Relaxed structures: amorphous Ho0.6Si0.4O1.7 on 4H-SiC

The learned potential PET-MAD made the insulator by melting and quenching. DFT then relaxed each cell, the stacks only partly.

A periodic stack with two interfaces, and hydrogen caps where the channel is cut (C120H24Ho22O75Si135), relaxed in r2SCAN:
376
Lattice="9.2284 5.328 0 -9.2284 5.328 0 0 0 45.2605" pbc="T T T"
Si -6.149 5.277 0.012
Si -3.104 5.321 0.006
Si 0.018 5.274 0.04
Si 6.144 5.317 0.008
Si -4.63 7.939 0.012
Si 1.51 2.624 0.051
Si 4.64 7.947 0.062
C -0.035 1.745 0.577
C -1.553 4.417 0.559
C 4.597 4.402 0.566
C -6.176 7.062 0.63
C -0.011 7.069 0.587
C 3.063 7.062 0.584
C 1.536 9.729 0.57
C -1.542 9.752 0.588
C -4.615 4.407 0.652
C 1.538 4.405 0.675
C -3.09 7.085 0.651
C 6.141 7.063 0.709
Si -0.011 1.765 2.487
Si -4.614 4.435 2.525
Si -1.542 4.436 2.497
Si 1.54 4.437 2.537
Si 4.611 4.433 2.497
Si 7.693 4.44 2.485
Si -6.157 7.093 2.518
Si -3.078 7.102 2.518
Si 0 7.099 2.495
Si 3.071 7.094 2.497
Si 6.155 7.095 2.544
Si 1.538 9.76 2.484
C -1.538 0.888 3.142
C 1.538 0.888 3.142
C -6.152 3.552 3.142
C -3.076 3.552 3.142
C 0 3.552 3.142
C 3.076 3.552 3.142
C 6.152 3.552 3.142
C -4.614 6.216 3.142
C -1.538 6.216 3.142
C 1.538 6.216 3.142
C 4.614 6.216 3.142
C 0 8.88 3.142
Si -1.538 0.888 5.036
Si 1.538 0.888 5.036
Si -6.152 3.552 5.036
Si -3.076 3.552 5.036
Si 0 3.552 5.036
Si 3.076 3.552 5.036
Si 6.152 3.552 5.036
Si -4.614 6.216 5.036
Si -1.538 6.216 5.036
Si 1.538 6.216 5.036
Si 4.614 6.216 5.036
Si 0 8.88 5.036
C -3.076 1.776 5.666
C 0 1.776 5.666
C 3.076 1.776 5.666
C -7.69 4.44 5.666
C -4.614 4.44 5.666
C -1.538 4.44 5.666
C 1.538 4.44 5.666
C 4.614 4.44 5.666
C 7.69 4.44 5.666
C -3.076 7.104 5.666
C 0 7.104 5.666
C 3.076 7.104 5.666
Si -3.076 1.776 7.554
Si 0 1.776 7.554
Si 3.076 1.776 7.554
Si -7.69 4.44 7.554
Si -4.614 4.44 7.554
Si -1.538 4.44 7.554
Si 1.538 4.44 7.554
Si 4.614 4.44 7.554
Si 7.69 4.44 7.554
Si -3.076 7.104 7.554
Si 0 7.104 7.554
Si 3.076 7.104 7.554
C 0 0 8.178
C -4.614 2.664 8.178
C -1.538 2.664 8.178
C 1.538 2.664 8.178
C 4.614 2.664 8.178
C -6.152 5.328 8.178
C -3.076 5.328 8.178
C 0 5.328 8.178
C 3.076 5.328 8.178
C 6.152 5.328 8.178
C -1.538 7.992 8.178
C 1.538 7.992 8.178
Si 0 0 10.071
Si -4.614 2.664 10.071
Si -1.538 2.664 10.071
Si 1.538 2.664 10.071
Si 4.614 2.664 10.071
Si -6.152 5.328 10.071
Si -3.076 5.328 10.071
Si 0 5.328 10.071
Si 3.076 5.328 10.071
Si 6.152 5.328 10.071
Si -1.538 7.992 10.071
Si 1.538 7.992 10.071
C -3.076 1.776 10.702
C 0 1.776 10.702
C 3.076 1.776 10.702
C -7.69 4.44 10.702
C -4.614 4.44 10.702
C -1.538 4.44 10.702
C 1.538 4.44 10.702
C 4.614 4.44 10.702
C 7.69 4.44 10.702
C -3.076 7.104 10.702
C 0 7.104 10.702
C 3.076 7.104 10.702
H -3.076 1.776 11.772
H 0 1.776 11.772
H 3.076 1.776 11.772
H -7.69 4.44 11.772
H -4.614 4.44 11.772
H -1.538 4.44 11.772
H 1.538 4.44 11.772
H 4.614 4.44 11.772
H 7.69 4.44 11.772
H -3.076 7.104 11.772
H 0 7.104 11.772
H 3.076 7.104 11.772
H -3.076 1.776 15.632
H 0 1.776 15.632
H 3.076 1.776 15.632
H -7.69 4.44 15.632
H -4.614 4.44 15.632
H -1.538 4.44 15.632
H 1.538 4.44 15.632
H 4.614 4.44 15.632
H 7.69 4.44 15.632
H -3.076 7.104 15.632
H 0 7.104 15.632
H 3.076 7.104 15.632
C -3.076 1.776 16.702
C 0 1.776 16.702
C 3.076 1.776 16.702
C -7.69 4.44 16.702
C -4.614 4.44 16.702
C -1.538 4.44 16.702
C 1.538 4.44 16.702
C 4.614 4.44 16.702
C 7.69 4.44 16.702
C -3.076 7.104 16.702
C 0 7.104 16.702
C 3.076 7.104 16.702
Si 0 0 17.333
Si -4.614 2.664 17.333
Si -1.538 2.664 17.333
Si 1.538 2.664 17.333
Si 4.614 2.664 17.333
Si -6.152 5.328 17.333
Si -3.076 5.328 17.333
Si 0 5.328 17.333
Si 3.076 5.328 17.333
Si 6.152 5.328 17.333
Si -1.538 7.992 17.333
Si 1.538 7.992 17.333
C 0 0 19.227
C -4.614 2.664 19.227
C -1.538 2.664 19.227
C 1.538 2.664 19.227
C 4.614 2.664 19.227
C -6.152 5.328 19.227
C -3.076 5.328 19.227
C 0 5.328 19.227
C 3.076 5.328 19.227
C 6.152 5.328 19.227
C -1.538 7.992 19.227
C 1.538 7.992 19.227
Si -3.076 1.776 19.85
Si 0 1.776 19.85
Si 3.076 1.776 19.85
Si -7.69 4.44 19.85
Si -4.614 4.44 19.85
Si -1.538 4.44 19.85
Si 1.538 4.44 19.85
Si 4.614 4.44 19.85
Si 7.69 4.44 19.85
Si -3.076 7.104 19.85
Si 0 7.104 19.85
Si 3.076 7.104 19.85
C -3.076 1.776 21.738
C 0 1.776 21.738
C 3.076 1.776 21.738
C -7.69 4.44 21.738
C -4.614 4.44 21.738
C -1.538 4.44 21.738
C 1.538 4.44 21.738
C 4.614 4.44 21.738
C 7.69 4.44 21.738
C -3.076 7.104 21.738
C 0 7.104 21.738
C 3.076 7.104 21.738
Si -1.538 0.888 22.369
Si 1.538 0.888 22.369
Si -6.152 3.552 22.369
Si -3.076 3.552 22.369
Si 0 3.552 22.369
Si 3.076 3.552 22.369
Si 6.152 3.552 22.369
Si -4.614 6.216 22.369
Si -1.538 6.216 22.369
Si 1.538 6.216 22.369
Si 4.614 6.216 22.369
Si 0 8.88 22.369
C -1.538 0.888 24.262
C 1.538 0.888 24.262
C -6.152 3.552 24.262
C -3.076 3.552 24.262
C 0 3.552 24.262
C 3.076 3.552 24.262
C 6.152 3.552 24.262
C -4.614 6.216 24.262
C -1.538 6.216 24.262
C 1.538 6.216 24.262
C 4.614 6.216 24.262
C 0 8.88 24.262
Si -3.073 1.789 24.912
Si 0.002 1.777 24.899
Si -4.614 4.436 24.928
Si -1.532 4.437 24.895
Si 1.542 4.446 24.877
Si 4.601 4.447 24.885
Si 7.697 4.45 24.881
Si -7.684 4.45 24.899
Si -6.146 7.101 24.906
Si -3.075 7.106 24.879
Si -0.016 7.107 24.869
Si 3.094 7.111 24.894
C 1.552 4.485 26.748
C -3.055 1.819 26.821
C 0.029 1.796 26.783
C 3.095 1.788 26.815
C -7.672 4.47 26.821
C -4.6 4.453 26.835
C -1.516 4.452 26.78
C 4.591 4.479 26.785
C 7.704 4.485 26.771
C -3.073 7.136 26.758
C -0.032 7.138 26.761
C 3.116 7.14 26.793
Si 6.15 5.378 27.336
Si 1.548 8.004 27.272
Si 0.018 0.045 27.441
Si -1.486 2.684 27.448
Si 1.562 2.718 27.404
Si 4.622 2.687 27.375
Si 0.004 5.343 27.356
Si -3.048 5.36 27.42
Si 3.055 5.38 27.407
Si -1.574 8.046 27.361
Si -6.113 5.348 27.485
Si -4.569 2.695 27.57
O 1.451 7.782 28.916
O 1.574 2.837 28.991
O 4.82 2.827 29.023
O 6.075 5.218 28.984
O -2.936 5.395 29.002
O 0.178 5.466 29.01
O 0.044 0.037 29.107
O -1.373 2.691 29.084
O -6.104 5.341 29.123
O 2.857 5.587 29.124
O -1.75 8.292 29.088
O -4.451 2.635 29.21
Si 6.053 3.708 29.637
Si 1.435 6.261 29.662
Ho 0.4 1.908 30.404
Ho -2.725 3.848 30.395
Ho 0.17 8.872 30.37
Si -6.155 5.412 30.761
Ho 4.42 6.252 31.122
O 1.19 6.779 31.134
O 5.787 4.003 31.158
O 2.463 1.508 31.25
O -7.165 4.251 31.269
O -4.606 5.408 31.354
O -3.053 2.062 31.876
O -0.631 3.108 31.919
O 3.279 4.706 32.04
Ho 4.107 2.804 32.096
O -2.137 5.128 32.123
O -0.856 0.693 32.421
O -0.503 8.733 32.354
Si -1.666 2.115 32.735
Si -3.545 5.646 32.704
O 3.543 7.254 32.837
O -3.404 7.189 33.101
Ho 1.616 8.093 33.128
Si -0.827 9.981 33.354
Ho -0.538 4.737 33.79
O -4.13 4.768 33.853
O 0.62 10.025 34.139
O -1.911 2.706 34.22
O 7.117 4.536 34.231
Ho 2.916 5.209 34.165
O 0.933 6.36 34.194
O 3.777 3.081 34.265
Ho -4.441 2.818 34.54
O -6.541 6.058 34.79
O 1.061 3.649 34.851
O 4.575 6.075 35.079
O 2.555 8.77 35.186
Si -7.492 4.864 35.346
Ho -2.581 8.009 35.257
Si -5.653 7.255 35.4
O -1.218 5.366 35.725
O -4.281 6.837 36.12
O -0.717 8.314 36.281
Si 1.58 3.714 36.399
O 2.274 5.192 36.525
Ho 0.453 6.628 36.549
O 2.766 2.607 36.657
O -4.053 3.233 36.672
Ho -1.849 3.509 36.836
O -8.11 5.166 36.774
O 6.022 3.909 36.913
Ho 5.117 5.879 37.097
O -2.093 1.338 37.33
O 0.436 3.434 37.501
Ho 8.321 4.832 37.572
Ho -5.68 3.633 38.105
Ho -4.297 7.773 38.215
O 1.555 7.975 38.26
O -2.587 6.605 38.734
O -5.466 5.849 38.833
O 4.3 7.061 38.838
O -1.829 4.019 39.002
O -0.014 6.14 38.961
O 3.23 3.513 39.263
O -0.419 0.825 39.388
O 5.806 4.973 39.35
Si -1.595 5.601 39.483
Ho 1.23 2.833 39.578
Si 0.95 7.361 39.626
Ho -2.523 1.615 39.675
Ho 3.888 5.339 40.214
Si -5.903 5.688 40.379
O -6.076 4.078 40.518
O 0.08 8.409 40.571
O 2.033 6.761 40.709
O -7.305 6.41 40.77
O -1.5 5.729 41.067
O 1.465 4.135 41.381
O -4.726 6.207 41.41
Ho 0.052 10.613 41.371
O 5.113 6.929 41.526
O -1.74 1.143 41.648
Ho 3.238 8.049 42.171
Ho -0.352 6.948 42.313
Si 6.302 6.855 42.758
Si 1.536 4.25 42.956
Si -4.623 6.195 43.012
O 1.53 7.864 43.541
O 0.103 10.586 43.533
O -1.918 2.561 43.63
O 0.241 5.143 43.607
O 2.836 5.123 43.55
O -5.912 5.298 43.595
O -3.301 5.452 43.62
O 6.063 5.49 43.644
O -4.686 7.701 43.629
O -1.597 7.918 43.625
O 1.51 2.798 43.671
O 4.77 7.863 43.702
Si 0.001 10.62 45.129
Si -1.61 2.614 45.233
Si 3.05 5.278 45.231
Si -1.571 7.977 45.23
Si 1.524 7.952 45.19

A periodic stack with two interfaces, and hydrogen caps where the channel is cut (C120H24Ho22O75Si135), relaxed in r2SCAN:
376
Lattice="9.2284 5.328 0 -9.2284 5.328 0 0 0 46.012" pbc="T T T"
Si -0.013 5.346 0.049
Si 9.212 5.319 -0.001
Si -4.608 7.992 0.003
Si 6.159 5.29 0.086
Si -1.523 7.982 0.174
C -0.011 1.769 0.576
C 3.053 1.813 0.584
C -4.645 4.428 0.57
C -1.554 4.435 0.62
C 1.534 4.447 0.592
C 4.616 4.431 0.63
C -7.694 4.462 0.586
C -3.079 7.081 0.623
C 3.077 7.094 0.617
C 6.141 7.086 0.585
C 0.02 7.114 0.667
C -1.534 9.767 0.694
Si 0.003 1.775 2.489
Si 3.067 1.784 2.49
Si -7.688 4.446 2.495
Si -4.623 4.434 2.482
Si -1.544 4.437 2.504
Si 1.541 4.438 2.494
Si 4.611 4.439 2.518
Si -3.08 7.093 2.522
Si 0.009 7.102 2.54
Si 3.077 7.101 2.499
Si 6.148 7.102 2.5
Si 7.693 4.444 2.56
C -1.538 0.888 3.142
C 1.538 0.888 3.142
C -6.152 3.552 3.142
C -3.076 3.552 3.142
C 0 3.552 3.142
C 3.076 3.552 3.142
C 6.152 3.552 3.142
C -4.614 6.216 3.142
C -1.538 6.216 3.142
C 1.538 6.216 3.142
C 4.614 6.216 3.142
C 0 8.88 3.142
Si -1.538 0.888 5.036
Si 1.538 0.888 5.036
Si -6.152 3.552 5.036
Si -3.076 3.552 5.036
Si 0 3.552 5.036
Si 3.076 3.552 5.036
Si 6.152 3.552 5.036
Si -4.614 6.216 5.036
Si -1.538 6.216 5.036
Si 1.538 6.216 5.036
Si 4.614 6.216 5.036
Si 0 8.88 5.036
C -3.076 1.776 5.666
C 0 1.776 5.666
C 3.076 1.776 5.666
C -7.69 4.44 5.666
C -4.614 4.44 5.666
C -1.538 4.44 5.666
C 1.538 4.44 5.666
C 4.614 4.44 5.666
C 7.69 4.44 5.666
C -3.076 7.104 5.666
C 0 7.104 5.666
C 3.076 7.104 5.666
Si -3.076 1.776 7.554
Si 0 1.776 7.554
Si 3.076 1.776 7.554
Si -7.69 4.44 7.554
Si -4.614 4.44 7.554
Si -1.538 4.44 7.554
Si 1.538 4.44 7.554
Si 4.614 4.44 7.554
Si 7.69 4.44 7.554
Si -3.076 7.104 7.554
Si 0 7.104 7.554
Si 3.076 7.104 7.554
C 0 0 8.178
C -4.614 2.664 8.178
C -1.538 2.664 8.178
C 1.538 2.664 8.178
C 4.614 2.664 8.178
C -6.152 5.328 8.178
C -3.076 5.328 8.178
C 0 5.328 8.178
C 3.076 5.328 8.178
C 6.152 5.328 8.178
C -1.538 7.992 8.178
C 1.538 7.992 8.178
Si 0 0 10.071
Si -4.614 2.664 10.071
Si -1.538 2.664 10.071
Si 1.538 2.664 10.071
Si 4.614 2.664 10.071
Si -6.152 5.328 10.071
Si -3.076 5.328 10.071
Si 0 5.328 10.071
Si 3.076 5.328 10.071
Si 6.152 5.328 10.071
Si -1.538 7.992 10.071
Si 1.538 7.992 10.071
C -3.076 1.776 10.702
C 0 1.776 10.702
C 3.076 1.776 10.702
C -7.69 4.44 10.702
C -4.614 4.44 10.702
C -1.538 4.44 10.702
C 1.538 4.44 10.702
C 4.614 4.44 10.702
C 7.69 4.44 10.702
C -3.076 7.104 10.702
C 0 7.104 10.702
C 3.076 7.104 10.702
H -3.076 1.776 11.772
H 0 1.776 11.772
H 3.076 1.776 11.772
H -7.69 4.44 11.772
H -4.614 4.44 11.772
H -1.538 4.44 11.772
H 1.538 4.44 11.772
H 4.614 4.44 11.772
H 7.69 4.44 11.772
H -3.076 7.104 11.772
H 0 7.104 11.772
H 3.076 7.104 11.772
H -3.076 1.776 15.632
H 0 1.776 15.632
H 3.076 1.776 15.632
H -7.69 4.44 15.632
H -4.614 4.44 15.632
H -1.538 4.44 15.632
H 1.538 4.44 15.632
H 4.614 4.44 15.632
H 7.69 4.44 15.632
H -3.076 7.104 15.632
H 0 7.104 15.632
H 3.076 7.104 15.632
C -3.076 1.776 16.702
C 0 1.776 16.702
C 3.076 1.776 16.702
C -7.69 4.44 16.702
C -4.614 4.44 16.702
C -1.538 4.44 16.702
C 1.538 4.44 16.702
C 4.614 4.44 16.702
C 7.69 4.44 16.702
C -3.076 7.104 16.702
C 0 7.104 16.702
C 3.076 7.104 16.702
Si 0 0 17.333
Si -4.614 2.664 17.333
Si -1.538 2.664 17.333
Si 1.538 2.664 17.333
Si 4.614 2.664 17.333
Si -6.152 5.328 17.333
Si -3.076 5.328 17.333
Si 0 5.328 17.333
Si 3.076 5.328 17.333
Si 6.152 5.328 17.333
Si -1.538 7.992 17.333
Si 1.538 7.992 17.333
C 0 0 19.227
C -4.614 2.664 19.227
C -1.538 2.664 19.227
C 1.538 2.664 19.227
C 4.614 2.664 19.227
C -6.152 5.328 19.227
C -3.076 5.328 19.227
C 0 5.328 19.227
C 3.076 5.328 19.227
C 6.152 5.328 19.227
C -1.538 7.992 19.227
C 1.538 7.992 19.227
Si -3.076 1.776 19.85
Si 0 1.776 19.85
Si 3.076 1.776 19.85
Si -7.69 4.44 19.85
Si -4.614 4.44 19.85
Si -1.538 4.44 19.85
Si 1.538 4.44 19.85
Si 4.614 4.44 19.85
Si 7.69 4.44 19.85
Si -3.076 7.104 19.85
Si 0 7.104 19.85
Si 3.076 7.104 19.85
C -3.076 1.776 21.738
C 0 1.776 21.738
C 3.076 1.776 21.738
C -7.69 4.44 21.738
C -4.614 4.44 21.738
C -1.538 4.44 21.738
C 1.538 4.44 21.738
C 4.614 4.44 21.738
C 7.69 4.44 21.738
C -3.076 7.104 21.738
C 0 7.104 21.738
C 3.076 7.104 21.738
Si -1.538 0.888 22.369
Si 1.538 0.888 22.369
Si -6.152 3.552 22.369
Si -3.076 3.552 22.369
Si 0 3.552 22.369
Si 3.076 3.552 22.369
Si 6.152 3.552 22.369
Si -4.614 6.216 22.369
Si -1.538 6.216 22.369
Si 1.538 6.216 22.369
Si 4.614 6.216 22.369
Si 0 8.88 22.369
C -1.538 0.888 24.262
C 1.538 0.888 24.262
C -6.152 3.552 24.262
C -3.076 3.552 24.262
C 0 3.552 24.262
C 3.076 3.552 24.262
C 6.152 3.552 24.262
C -4.614 6.216 24.262
C -1.538 6.216 24.262
C 1.538 6.216 24.262
C 4.614 6.216 24.262
C 0 8.88 24.262
Si 7.677 4.457 24.848
Si -3.075 1.775 24.917
Si 0 1.777 24.904
Si 3.072 1.778 24.902
Si -7.679 4.442 24.879
Si -4.611 4.44 24.915
Si -1.531 4.435 24.918
Si 1.533 4.434 24.924
Si 4.614 4.442 24.901
Si -3.074 7.102 24.878
Si 0.007 7.092 24.873
Si 3.068 7.091 24.906
C 7.658 4.488 26.701
C -0.004 1.763 26.805
C 3.076 1.784 26.79
C -7.665 4.446 26.763
C -4.605 4.441 26.831
C -1.517 4.43 26.822
C 1.519 4.417 26.831
C 4.621 4.436 26.794
C -3.051 7.109 26.777
C 0.013 7.094 26.751
C 3.046 7.066 26.826
C 6.142 7.104 26.826
Si -1.5 8.051 27.221
Si -0.007 10.628 27.297
Si -3.03 5.328 27.411
Si -4.606 7.988 27.38
Si 1.52 8.007 27.352
Si 4.586 7.962 27.415
Si 1.528 2.639 27.467
Si -1.539 2.655 27.497
Si 3.066 5.247 27.475
Si 0.004 5.328 27.512
Si 6.127 5.338 27.461
Si -6.144 5.361 27.471
O -1.327 8.302 28.841
O -0.021 10.393 28.942
O -4.53 7.949 29.016
O 4.417 7.914 29.042
O 1.519 2.519 29.116
O -1.479 2.594 29.108
O 3.08 5.104 29.106
O 6.083 5.321 29.124
O -6.085 5.44 29.105
O -2.979 5.424 29.071
O 0.014 5.43 29.144
O 1.365 8.12 29.062
Si 0.047 8.874 29.806
Ho -4.577 4.372 30.189
Ho -2.756 7.343 30.165
Ho -0.154 1.497 30.415
Ho 2.836 6.819 30.378
Ho 3.158 2.642 30.567
Si 5.961 5.328 30.763
O -0.564 7.731 30.908
Ho -0.3 5.338 31.239
O 0.458 9.803 31.171
O 5.847 3.783 31.334
O 7.404 5.718 31.411
O 4.771 6.248 31.404
O -4.566 6.382 31.497
O 3.3 8.643 31.594
O 1.684 1.431 31.782
O 0.054 3.235 31.945
O 1.58 5.968 31.985
O -3.312 4.268 32.214
O -2.079 6.564 32.277
Ho -1.268 9.137 32.502
Ho -7.163 4.744 32.646
Si -3.478 5.829 32.624
O 2.716 3.439 32.705
Si 1.244 2.679 32.992
Ho 4.893 7.811 33.116
Ho 2.356 5.177 33.84
O 0.585 8.925 33.845
O -2.598 1.643 33.947
O 1.36 1.403 34.161
O -5.559 4.211 34.171
O -3.869 6.17 34.159
O 0.716 3.841 34.325
O 3.844 6.556 34.619
O 7.896 4.795 34.792
Si -4.806 5.248 35.131
Si 7.095 6.204 35.255
Si 0.042 9.338 35.331
Si 1.728 1.154 35.748
O -5.87 6.267 35.862
O 3.443 4.491 36.11
O -8.214 5.077 36.099
O 5.854 5.61 36.12
Si 4.253 5.914 36.093
O -1.177 1.804 36.154
O -3.877 4.481 36.217
Ho -0.215 3.591 36.292
O -0.216 8.133 36.329
O 1.549 2.371 36.788
O 3.865 6.891 37.283
O -1.521 5.093 37.404
Si -3.166 5.282 37.486
O -3.761 6.764 37.501
Ho 3.826 2.822 37.58
Ho 0.192 7.736 38.38
O -3.503 4.464 38.88
Ho 4.523 7.861 38.997
O 2.396 8.551 39.083
O 5.206 4.121 39.221
O 0.608 5.687 39.315
O 6.44 6.761 39.518
O -1.585 7.532 39.542
O 2.885 3.132 39.563
Ho -1.605 5.356 39.948
O 0.19 9.543 39.857
Si 3.928 4.163 40.21
Ho 7.205 4.369 40.222
O 3.233 5.734 40.203
Si 1.642 9.047 40.429
Si 1.629 5.867 40.568
Si -2.629 2.033 41.015
O -1.546 3.24 41.139
O 1.36 7.455 41.077
O -4.169 2.561 41.457
O -6.84 4.483 41.579
O 4.333 3.981 41.791
O 1.252 5.048 41.894
O 6.825 6.013 41.918
O -1.378 5.845 42.055
O -4.657 6.271 42.057
O -1.548 8.935 42.308
Ho -5.102 4.309 42.894
Ho 3.138 2.297 42.975
Ho -0.445 3.845 43.007
Ho 4.738 6.027 42.996
Ho -2.953 6.974 43.004
Ho 0.317 7.066 43.022
Si -1.533 9.687 43.75
O 1.398 2.774 44.253
O -3.182 5.292 44.324
O 3.258 5.295 44.343
O -6.189 5.557 44.314
O 4.587 7.879 44.297
O -0.266 10.495 44.337
O -1.564 2.705 44.352
O 6.316 5.068 44.374
O -0.066 5.458 44.428
O -4.526 7.976 44.367
O 1.571 8.014 44.379
O -1.469 8.139 44.501
Si 1.492 2.693 45.915
Si -6.174 5.379 45.943
Si 4.591 7.965 45.947
Si -1.557 2.662 45.959
Si -3.098 5.291 45.963
Si 3.084 5.327 45.954
Si 1.565 8.004 45.996
